Relaxed point defects in ZrBe2 (I41/amd)

Each is one defect in a periodic cell, named by the atoms that it adds and removes. Nearby atoms may have rearranged, and its site needn't be the most stable one. Unless it was free, the lattice is the bulk crystal's, which may come from another functional.

One Zr vacancy (Be36Zr17), relaxed in r2SCAN:
53
Lattice="-5.3703 -5.3703 -6.4188 -5.3703 5.3703 -6.4188 5.3703 5.3703 -6.4188" pbc="T T T"
Zr -5.37 4.444 -17.623
Be -3.624 6.283 -16.576
Be -5.37 2.685 -15.489
Zr -3.554 4.501 -14.442
Be -1.921 2.685 -13.457
Be -5.37 2.685 -13.395
Be -1.707 6.257 -13.36
Be -8.969 0.939 -12.309
Be -5.37 0.889 -12.319
Be -1.772 0.939 -12.309
Be -1.772 4.431 -12.309
Be -5.37 4.481 -12.319
Be -1.774 8.055 -12.284
Zr -7.129 2.685 -11.262
Zr -3.611 2.685 -11.262
Zr -7.195 -0.861 -11.233
Zr -3.546 -0.861 -11.233
Zr -3.546 6.231 -11.233
Zr 0 6.297 -11.204
Be -5.37 0.911 -10.182
Be -1.746 0.913 -10.157
Be -5.37 4.46 -10.182
Be -1.746 4.457 -10.157
Be 1.746 4.457 -10.157
Be -1.796 8.055 -10.147
Be 1.796 8.055 -10.147
Be -7.15 -2.685 -9.121
Be -3.59 -2.685 -9.121
Be -7.168 0.979 -9.106
Be -3.572 0.979 -9.106
Be -3.572 4.392 -9.106
Be 0 0.764 -9.009
Be 0 4.606 -9.009
Zr -5.37 -0.875 -8.11
Zr -1.816 -0.869 -8.023
Zr -5.37 2.685 -8.023
Zr -1.816 6.24 -8.023
Zr 1.816 6.24 -8.023
Zr -1.811 2.685 -7.937
Zr 1.811 2.685 -7.937
Be -3.449 -2.685 -7.038
Be -3.664 0.887 -6.941
Be 0 0.905 -6.926
Be -3.664 4.483 -6.941
Be 0 4.465 -6.926
Be 3.664 4.483 -6.941
Be -3.598 -0.939 -5.89
Be -3.596 2.685 -5.865
Be 0 2.685 -5.86
Zr -1.824 0.861 -4.814
Be 0 2.685 -3.768
Be -1.798 -0.979 -2.687
Zr 0 0.875 -1.691

One Be vacancy (Be35Zr18), relaxed in r2SCAN:
53
Lattice="-5.3703 -5.3703 -6.4188 -5.3703 5.3703 -6.4188 5.3703 5.3703 -6.4188" pbc="T T T"
Zr -5.37 4.154 -17.537
Be -4.063 6.265 -16.334
Zr -3.586 4.277 -14.454
Be -2.015 6.265 -13.466
Be -5.37 2.594 -13.37
Be -1.506 2.698 -13.337
Be -5.37 4.424 -12.41
Be -1.898 4.529 -12.322
Be -1.898 8.002 -12.322
Be -9.45 0.895 -12.174
Be -5.37 0.895 -12.222
Be -1.29 0.895 -12.174
Zr 0 6.265 -11.434
Zr -3.755 6.265 -11.334
Zr -7.316 -0.835 -11.233
Zr -3.425 -0.835 -11.233
Zr -7.316 2.625 -11.233
Zr -3.425 2.625 -11.233
Zr 0 3.006 -11.119
Be -5.37 4.292 -10.287
Be -5.37 0.895 -10.173
Be -1.83 4.796 -10.135
Be 1.83 4.796 -10.135
Be -1.83 7.734 -10.135
Be 1.83 7.734 -10.135
Be -1.307 0.895 -9.915
Be -7.095 -2.618 -9.102
Be -3.645 -2.618 -9.102
Be -7.321 0.895 -9.14
Be -3.419 0.895 -9.14
Be -3.645 4.408 -9.102
Be 0 4.957 -9.053
Be 0 7.573 -9.053
Zr -5.37 -0.735 -8.073
Zr -5.37 2.525 -8.073
Zr -1.785 -1.093 -8.035
Zr -1.785 2.883 -8.035
Zr 1.785 2.883 -8.035
Zr -2.008 6.265 -7.815
Zr 2.008 6.265 -7.815
Be 0 0.895 -7.311
Be -3.355 0.895 -7.047
Be 0 4.567 -6.951
Be -3.864 -2.672 -6.918
Be -3.864 4.462 -6.918
Be 3.864 4.462 -6.918
Be 0 2.736 -5.991
Be -3.472 -0.842 -5.903
Be -3.472 2.632 -5.903
Zr -1.615 0.895 -4.915
Be 0 2.868 -3.868
Be -1.725 -0.963 -2.684
Zr 0 0.895 -1.789
